Relaxed structures: Im-3m Li(110) on P21/m Pt6Si5(001)

12 cells of Li(110) on 5 of Pt6Si5(001), with [1-15] along [120]; the film is strained by +4.5% and +1.5% in the plane and −2.4% along its normal. The learned potential PET-MAD placed the film on the substrate, for up to three pairs of terminations. DFT then relaxed up to 6 Å on each side of the interface, with the rest of the substrate held and the rest of the film rigid, and the same atoms of each slab alone.

The interface (Li60Pt60Si50), relaxed in r2SCAN+rVV10:
170
Lattice="-7.0362 6.1741 0 -10.5543 -6.1741 0 0 0 38.4" pbc="T T F"
Pt -14.948 -1.563 6.804
Pt -11.43 -1.562 6.804
Pt -7.912 -1.562 6.804
Pt -4.394 -1.562 6.804
Pt -7.912 4.612 6.804
Si -11.429 -5.386 6.926
Si -14.947 0.788 6.926
Si -11.429 0.788 6.926
Si -7.911 0.788 6.926
Si -4.393 0.788 6.926
Pt -13.19 -3.828 6.968
Pt -9.671 -3.828 6.968
Pt -13.19 2.346 6.968
Pt -9.671 2.346 6.968
Pt -6.153 2.346 6.968
Si -13.19 -1.814 8.341
Si -9.672 -1.814 8.341
Si -6.154 -1.814 8.341
Si -9.672 4.36 8.341
Si -6.154 4.36 8.341
Si -9.675 -4.603 9.176
Si -13.193 1.571 9.176
Si -9.675 1.571 9.176
Si -6.157 1.571 9.176
Si -2.639 1.571 9.176
Pt -14.954 -0.195 9.267
Pt -11.436 -0.195 9.267
Pt -7.918 -0.195 9.267
Pt -4.4 -0.195 9.267
Pt -0.882 -0.195 9.267
Pt -11.436 -4.189 10.849
Pt -7.917 -4.189 10.849
Pt -13.194 -1.91 10.775
Pt -9.675 -1.91 10.775
Pt -6.157 -1.91 10.775
Pt -11.436 1.985 10.849
Pt -7.918 1.985 10.849
Pt -4.399 1.985 10.849
Pt -9.675 4.264 10.775
Pt -6.157 4.264 10.775
Si -14.952 -0.448 11.698
Si -11.434 -0.448 11.698
Si -7.916 -0.448 11.698
Si -4.398 -0.448 11.698
Si -0.879 -0.448 11.698
Si -13.193 -3.55 12.556
Si -9.675 -3.549 12.556
Si -6.157 -3.55 12.556
Si -9.675 2.625 12.556
Si -6.157 2.625 12.556
Pt -13.193 -1.218 13.521
Pt -9.675 -1.218 13.521
Pt -6.157 -1.218 13.521
Pt -2.639 -1.218 13.521
Pt -6.157 4.956 13.521
Pt -11.434 -4.956 13.569
Pt -14.952 1.218 13.569
Pt -11.434 1.218 13.569
Pt -7.916 1.219 13.569
Pt -4.398 1.218 13.569
Si -11.434 -2.625 14.534
Si -7.916 -2.625 14.534
Si -11.434 3.549 14.534
Si -7.916 3.549 14.534
Si -4.398 3.549 14.534
Si -16.711 0.448 15.393
Si -13.193 0.448 15.393
Si -9.675 0.448 15.393
Si -6.157 0.448 15.393
Si -2.639 0.448 15.393
Pt -13.154 -1.962 16.224
Pt -9.692 -1.961 16.229
Pt -6.135 -1.959 16.224
Pt -9.638 4.222 16.235
Pt -6.183 4.22 16.227
Pt -11.431 -4.277 16.305
Pt -7.919 -4.26 16.309
Pt -11.419 1.902 16.308
Pt -7.904 1.896 16.302
Pt -4.406 1.91 16.315
Si -14.954 -1.642 17.822
Pt -13.218 0.222 17.833
Pt -9.648 0.212 17.847
Si -7.916 -1.687 17.858
Si -11.431 -1.584 17.912
Si -4.381 -1.61 17.858
Pt -16.697 0.22 17.853
Pt -6.159 0.207 17.863
Pt -2.656 0.23 17.855
Si -7.914 4.578 17.924
Si -11.455 -4.321 18.72
Si -11.376 1.768 18.735
Si -7.898 1.848 18.721
Si -7.946 -4.398 18.773
Si -4.414 1.754 18.783
Pt -7.884 -2.428 20.147
Pt -4.389 -2.417 20.102
Si -9.647 -0.869 20.087
Si -6.126 -0.862 20.111
Si -13.193 -0.802 20.09
Si -2.64 -0.841 20.127
Pt -4.349 3.768 20.081
Si -6.119 5.316 20.104
Pt -11.446 -2.363 20.201
Pt -7.901 3.793 20.2
Pt -13.149 1.523 20.303
Pt -9.78 -4.69 20.366
Pt -9.591 1.477 20.362
Pt -6.22 1.472 20.388
Pt -2.591 1.499 20.374
Li -11.337 0.106 21.848
Li -7.847 -0.273 21.874
Li -4.412 0.237 21.918
Li -14.982 0.417 21.91
Li -0.813 -0.424 21.979
Li -6.155 -2.801 22.128
Li -9.509 -2.657 22.135
Li -13.336 -2.337 22.137
Li -10.022 3.541 22.171
Li -5.748 3.455 22.158
Li -11.582 -4.133 22.323
Li -7.927 2.151 22.321
Li -6.219 1.015 24.428
Li -12.35 1.077 24.364
Li -3.485 2.239 24.439
Li -8.013 -3.572 24.526
Li -2.638 -0.589 24.501
Li -10.468 -5.177 24.632
Li -11.478 -2.051 24.592
Li -14.761 -0.904 24.632
Li -8.824 -0.628 24.6
Li -5.336 -1.841 24.682
Li -9.579 2.262 24.705
Li -7.011 4.013 24.666
Li -12.461 -4.479 26.968
Li -9.822 -2.936 26.968
Li -13.047 -1.392 26.968
Li -7.184 -1.392 26.968
Li -16.272 0.151 26.968
Li -10.409 0.151 26.968
Li -4.545 0.151 26.968
Li -13.634 1.695 26.968
Li -7.77 1.695 26.968
Li -10.995 3.238 26.968
Li -5.132 3.238 26.968
Li -8.356 4.782 26.968
Li -10.854 -5.258 29.343
Li -8.215 -3.714 29.343
Li -11.44 -2.171 29.343
Li -5.576 -2.171 29.343
Li -14.665 -0.627 29.343
Li -8.801 -0.627 29.343
Li -2.938 -0.627 29.343
Li -12.026 0.916 29.343
Li -6.163 0.916 29.343
Li -9.388 2.46 29.343
Li -3.524 2.46 29.343
Li -6.749 4.003 29.343
Li -12.469 -4.48 31.671
Li -9.831 -2.937 31.671
Li -13.056 -1.393 31.671
Li -7.192 -1.393 31.671
Li -16.281 0.151 31.671
Li -10.417 0.151 31.671
Li -4.554 0.151 31.671
Li -13.642 1.694 31.671
Li -7.779 1.694 31.671
Li -11.004 3.238 31.671
Li -5.14 3.238 31.671
Li -8.365 4.781 31.671

The strained slab of Im-3m Li(110) alone (Li60), relaxed in r2SCAN+rVV10:
60
Lattice="-7.0362 6.1741 0 -10.5543 -6.1741 0 0 0 23.04" pbc="T T F"
Li -12.453 -4.46 6.819
Li -9.815 -2.917 6.819
Li -13.04 -1.373 6.819
Li -7.176 -1.373 6.819
Li -16.265 0.17 6.819
Li -10.401 0.17 6.819
Li -4.537 0.17 6.819
Li -13.626 1.714 6.819
Li -7.762 1.714 6.819
Li -10.987 3.257 6.819
Li -5.124 3.257 6.819
Li -8.349 4.801 6.819
Li -10.836 -5.236 9.146
Li -8.197 -3.692 9.146
Li -11.422 -2.149 9.146
Li -5.558 -2.149 9.146
Li -14.647 -0.605 9.146
Li -8.783 -0.605 9.146
Li -2.92 -0.605 9.146
Li -12.008 0.938 9.146
Li -6.145 0.938 9.146
Li -9.37 2.482 9.146
Li -3.506 2.482 9.146
Li -6.731 4.025 9.146
Li -12.444 -4.46 11.517
Li -9.806 -2.917 11.517
Li -13.031 -1.373 11.517
Li -7.167 -1.373 11.517
Li -16.256 0.17 11.517
Li -10.392 0.17 11.517
Li -4.529 0.17 11.517
Li -13.617 1.714 11.517
Li -7.754 1.714 11.517
Li -10.979 3.257 11.517
Li -5.115 3.257 11.517
Li -8.34 4.801 11.517
Li -10.837 -5.239 13.893
Li -8.198 -3.695 13.893
Li -11.423 -2.152 13.893
Li -5.56 -2.152 13.893
Li -14.648 -0.608 13.893
Li -8.785 -0.608 13.893
Li -2.921 -0.608 13.893
Li -12.01 0.935 13.893
Li -6.146 0.935 13.893
Li -9.371 2.479 13.893
Li -3.507 2.479 13.893
Li -6.732 4.022 13.893
Li -12.453 -4.461 16.221
Li -9.814 -2.918 16.221
Li -13.039 -1.374 16.221
Li -7.176 -1.374 16.221
Li -16.264 0.169 16.221
Li -10.401 0.17 16.221
Li -4.537 0.17 16.221
Li -13.626 1.713 16.221
Li -7.762 1.713 16.221
Li -10.987 3.256 16.221
Li -5.123 3.256 16.221
Li -8.348 4.8 16.221

The interface (Li60Pt60Si50), relaxed in r2SCAN+rVV10:
170
Lattice="-7.0362 6.1741 0 -10.5543 -6.1741 0 0 0 38.4" pbc="T T F"
Si -13.189 -2.916 6.677
Si -9.671 -2.916 6.677
Si -6.152 -2.916 6.677
Si -9.67 3.258 6.677
Si -6.152 3.258 6.677
Si -9.671 -5.461 7.247
Si -13.189 0.713 7.247
Si -9.671 0.713 7.247
Si -6.153 0.713 7.247
Si -2.635 0.713 7.247
Pt -14.947 -1.258 7.261
Pt -11.429 -1.258 7.261
Pt -7.911 -1.258 7.261
Pt -4.393 -1.258 7.261
Pt -7.911 4.916 7.261
Pt -11.436 -5.247 8.97
Pt -13.191 -2.849 9.047
Pt -9.673 -2.848 9.047
Pt -6.155 -2.848 9.047
Pt -14.954 0.927 8.97
Pt -11.436 0.927 8.97
Pt -7.918 0.927 8.97
Pt -4.4 0.927 8.97
Pt -9.673 3.326 9.047
Pt -6.155 3.326 9.047
Si -14.949 -1.377 9.81
Si -11.431 -1.377 9.81
Si -7.913 -1.377 9.81
Si -4.395 -1.377 9.81
Si -7.913 4.798 9.81
Si -9.673 -4.529 10.708
Si -13.191 1.645 10.708
Si -9.673 1.645 10.708
Si -6.155 1.645 10.708
Si -2.637 1.645 10.708
Pt -13.193 -2.167 11.697
Pt -9.675 -2.167 11.697
Pt -6.157 -2.167 11.697
Pt -14.952 0.27 11.746
Pt -11.434 0.27 11.746
Pt -7.916 0.27 11.746
Pt -4.398 0.27 11.746
Pt -0.879 0.27 11.746
Pt -9.675 4.007 11.697
Pt -6.157 4.007 11.697
Si -11.434 -3.573 12.711
Si -7.916 -3.573 12.711
Si -11.434 2.601 12.711
Si -7.916 2.601 12.711
Si -4.398 2.601 12.711
Si -16.711 -0.5 13.569
Si -13.193 -0.5 13.569
Si -9.675 -0.5 13.569
Si -6.157 -0.5 13.569
Si -2.639 -0.5 13.569
Pt -13.193 -2.892 14.398
Pt -9.675 -2.892 14.398
Pt -6.157 -2.892 14.398
Pt -9.675 3.282 14.398
Pt -6.157 3.282 14.398
Pt -11.434 -5.221 14.473
Pt -14.952 0.954 14.473
Pt -11.434 0.954 14.473
Pt -7.916 0.954 14.473
Pt -4.398 0.954 14.473
Si -11.449 -2.584 16.047
Si -7.899 -2.578 16.049
Pt -16.713 -0.737 16.04
Pt -13.188 -0.735 16.041
Pt -9.681 -0.746 16.041
Pt -6.144 -0.733 16.029
Si -7.912 3.591 16.038
Pt -2.651 -0.742 16.055
Si -11.45 3.589 16.073
Si -4.402 3.614 16.08
Si -11.436 -5.328 16.863
Si -14.923 0.805 16.884
Si -11.455 0.847 16.876
Si -7.895 0.823 16.869
Si -4.415 0.86 16.872
Pt -11.429 -3.403 18.248
Pt -7.884 -3.433 18.232
Pt -7.931 2.764 18.231
Si -9.656 -1.882 18.329
Pt -11.417 2.765 18.288
Pt -4.437 2.77 18.283
Si -9.681 4.337 18.373
Pt -16.713 0.47 18.516
Pt -9.67 0.479 18.494
Pt -2.637 0.533 18.514
Si -6.192 4.315 18.518
Si -13.196 -1.897 18.646
Pt -13.161 0.431 18.588
Pt -6.149 0.429 18.556
Si -6.131 -1.885 18.666
Pt -8.06 -1.292 20.132
Pt -11.297 -1.247 20.147
Pt -8.031 4.987 20.089
Pt -15.012 -1.243 20.196
Pt -4.236 -1.184 20.18
Si -7.902 1.005 20.357
Si -11.497 -5.061 20.493
Pt -9.658 -3.642 20.518
Si -14.865 1.09 20.481
Si -4.588 1.184 20.54
Si -11.529 1.098 20.6
Pt -9.64 2.507 20.62
Pt -13.262 -3.535 20.664
Pt -6.165 -3.417 20.719
Pt -6.371 2.737 20.741
Li -13.08 -1.155 21.943
Li -6.131 -0.743 21.851
Li -16.672 -0.173 21.919
Li -9.765 -0.147 21.996
Li -2.793 0.163 22.019
Li -8.185 -2.605 22.341
Li -8.33 4.041 22.347
Li -11.288 -3.175 22.357
Li -4.597 3.24 22.386
Li -11.254 3.278 22.385
Li -7.66 1.649 22.739
Li -13.667 1.367 22.79
Li -3.001 2.366 24.522
Li -11.097 -5.664 24.559
Li -5.91 -2.45 24.703
Li -11.733 0.77 24.675
Li -5.696 0.831 24.656
Li -6.582 3.815 24.723
Li -8.65 -4.059 24.81
Li -3.139 -0.998 24.808
Li -14.518 -0.783 24.761
Li -8.485 -0.621 24.794
Li -9.357 2.381 24.824
Li -11.146 -2.024 24.88
Li -9.748 -3.087 27.139
Li -12.973 -1.543 27.139
Li -7.11 -1.543 27.139
Li -16.198 0 27.139
Li -10.334 0 27.139
Li -4.471 0 27.139
Li -13.559 1.544 27.139
Li -7.696 1.544 27.139
Li -1.832 1.544 27.139
Li -10.921 3.087 27.139
Li -5.057 3.087 27.139
Li -8.282 4.631 27.139
Li -10.779 -5.409 29.514
Li -8.141 -3.865 29.514
Li -11.366 -2.322 29.514
Li -5.502 -2.322 29.514
Li -14.591 -0.778 29.514
Li -8.727 -0.778 29.514
Li -2.864 -0.778 29.514
Li -11.952 0.765 29.514
Li -6.088 0.765 29.514
Li -9.313 2.309 29.514
Li -3.45 2.309 29.514
Li -6.675 3.852 29.514
Li -9.757 -3.088 31.842
Li -12.982 -1.544 31.842
Li -7.118 -1.544 31.842
Li -16.207 0 31.842
Li -10.343 0 31.842
Li -4.48 0 31.842
Li -13.568 1.543 31.842
Li -7.704 1.543 31.842
Li -1.841 1.543 31.842
Li -10.929 3.087 31.842
Li -5.066 3.087 31.842
Li -8.291 4.63 31.842

The interface (Li60Pt60Si50), relaxed in r2SCAN+rVV10:
170
Lattice="-7.0362 6.1741 0 -10.5543 -6.1741 0 0 0 38.4" pbc="T T F"
Pt -11.425 -3.533 7.098
Pt -7.907 -3.533 7.098
Si -13.183 -1.993 7.088
Si -9.665 -1.993 7.088
Si -6.147 -1.994 7.088
Pt -11.425 2.641 7.098
Pt -7.907 2.641 7.098
Pt -4.389 2.641 7.098
Si -9.665 4.181 7.088
Si -6.147 4.181 7.088
Pt -16.705 0.325 7.524
Pt -13.187 0.325 7.524
Pt -9.669 0.325 7.524
Pt -6.151 0.325 7.524
Pt -2.633 0.325 7.524
Pt -14.951 -1.39 9.047
Pt -11.433 -1.39 9.047
Pt -7.915 -1.39 9.047
Pt -4.397 -1.39 9.047
Pt -7.915 4.784 9.047
Si -11.428 -5.225 9.095
Si -14.946 0.949 9.095
Si -11.428 0.949 9.095
Si -7.91 0.949 9.095
Si -4.391 0.949 9.095
Pt -13.189 -3.668 9.395
Pt -9.671 -3.668 9.395
Pt -13.189 2.506 9.395
Pt -9.671 2.506 9.395
Pt -6.152 2.506 9.395
Si -13.192 -1.727 10.75
Si -9.674 -1.727 10.75
Si -6.156 -1.727 10.75
Si -9.674 4.447 10.75
Si -6.156 4.447 10.75
Si -9.675 -4.484 11.592
Pt -14.953 -0.176 11.555
Pt -11.435 -0.176 11.555
Pt -7.917 -0.176 11.555
Pt -4.399 -0.176 11.555
Pt -0.881 -0.176 11.555
Si -13.193 1.69 11.592
Si -9.675 1.69 11.592
Si -6.157 1.69 11.592
Si -2.639 1.69 11.592
Pt -13.193 -1.902 13.149
Pt -9.675 -1.902 13.149
Pt -6.157 -1.902 13.149
Pt -9.675 4.272 13.149
Pt -6.157 4.272 13.149
Pt -11.434 -4.231 13.223
Pt -7.916 -4.231 13.223
Pt -11.434 1.943 13.223
Pt -7.916 1.943 13.223
Pt -4.398 1.943 13.223
Si -14.952 -0.448 14.053
Si -11.434 -0.448 14.053
Si -7.916 -0.448 14.053
Si -4.398 -0.448 14.053
Si -0.879 -0.448 14.053
Si -13.193 -3.55 14.911
Si -9.675 -3.549 14.911
Si -6.157 -3.55 14.911
Si -9.675 2.625 14.911
Si -6.157 2.625 14.911
Pt -9.7 -1.214 15.845
Pt -2.615 -1.224 15.849
Pt -11.417 -4.972 15.916
Pt -13.172 -1.22 15.878
Pt -14.964 1.169 15.895
Pt -11.42 1.194 15.92
Pt -7.91 1.205 15.908
Pt -4.386 1.192 15.872
Pt -6.176 -1.236 15.959
Pt -6.183 4.948 15.961
Si -7.919 -2.62 16.818
Si -11.446 3.488 16.82
Si -4.383 3.577 16.868
Si -11.462 -2.672 16.951
Si -7.906 3.559 16.956
Si -13.257 0.44 17.704
Si -9.575 0.377 17.749
Si -6.053 0.438 17.765
Si -2.55 0.384 17.762
Si -16.659 0.402 17.883
Pt -9.63 -1.95 18.494
Pt -9.803 4.232 18.466
Pt -7.838 -4.189 18.553
Pt -13.225 -1.865 18.627
Pt -7.858 1.783 18.602
Pt -4.261 1.853 18.557
Pt -11.42 -4.413 18.657
Pt -11.403 1.7 18.65
Pt -5.693 -1.875 18.804
Pt -6.06 4.244 18.765
Si -11.333 -0.667 19.537
Si -7.798 -2.253 20.099
Si -4.537 0.038 20.063
Si -8.059 3.759 20.073
Pt -13.408 0.31 20.444
Si -11.164 3.456 20.431
Li -13.145 -3.533 20.503
Si -14.908 -1.641 20.463
Pt -16.326 0.4 20.481
Li -5.838 2.315 20.57
Li -10.261 -3.226 20.765
Pt -6.758 -0.177 20.795
Si -1.007 0.757 20.98
Pt -2.624 -0.933 21.131
Pt -9.547 -0.761 21.123
Si -8.415 1.433 21.058
Si -11.082 1.129 21.211
Si -7.789 -4.212 21.483
Li -6.777 4.689 22.006
Li -12.047 -1.245 22.078
Li -3.677 1.277 22.259
Li -4.971 -1.093 22.415
Li -9.604 3.129 22.485
Li -7.662 -1.959 22.554
Li -14.712 -0.317 22.625
Li -12.665 1.998 22.754
Li -9.951 -4.876 23.04
Li -6.713 1.183 22.968
Li -9.781 0.623 23.477
Li -1.965 -0.424 23.716
Li -10.004 -2.057 24.1
Li -4.795 3.624 24.191
Li -12.489 -3.519 24.272
Li -7.599 -4.043 24.481
Li -7.764 2.925 24.707
Li -11.281 3.629 24.738
Li -7.182 -0.77 24.84
Li -12.666 -0.263 24.751
Li -4.601 0.713 24.88
Li -10.834 -4.434 26.854
Li -14.059 -2.89 26.854
Li -8.195 -2.89 26.854
Li -11.42 -1.347 26.854
Li -5.556 -1.347 26.854
Li -14.645 0.196 26.854
Li -8.781 0.197 26.854
Li -2.918 0.196 26.854
Li -12.006 1.74 26.854
Li -6.143 1.74 26.854
Li -9.368 3.284 26.854
Li -6.729 4.827 26.854
Li -9.226 -5.212 29.23
Li -12.451 -3.669 29.23
Li -6.587 -3.669 29.23
Li -9.812 -2.125 29.23
Li -3.949 -2.125 29.23
Li -13.037 -0.582 29.23
Li -7.174 -0.582 29.23
Li -1.31 -0.582 29.23
Li -10.399 0.962 29.23
Li -4.535 0.962 29.23
Li -7.76 2.505 29.23
Li -5.122 4.049 29.23
Li -10.842 -4.435 31.557
Li -14.067 -2.891 31.557
Li -8.204 -2.891 31.557
Li -11.428 -1.348 31.557
Li -5.565 -1.348 31.557
Li -14.653 0.196 31.557
Li -8.79 0.196 31.557
Li -2.926 0.196 31.557
Li -12.015 1.739 31.557
Li -6.151 1.739 31.557
Li -9.376 3.283 31.557
Li -6.738 4.826 31.557
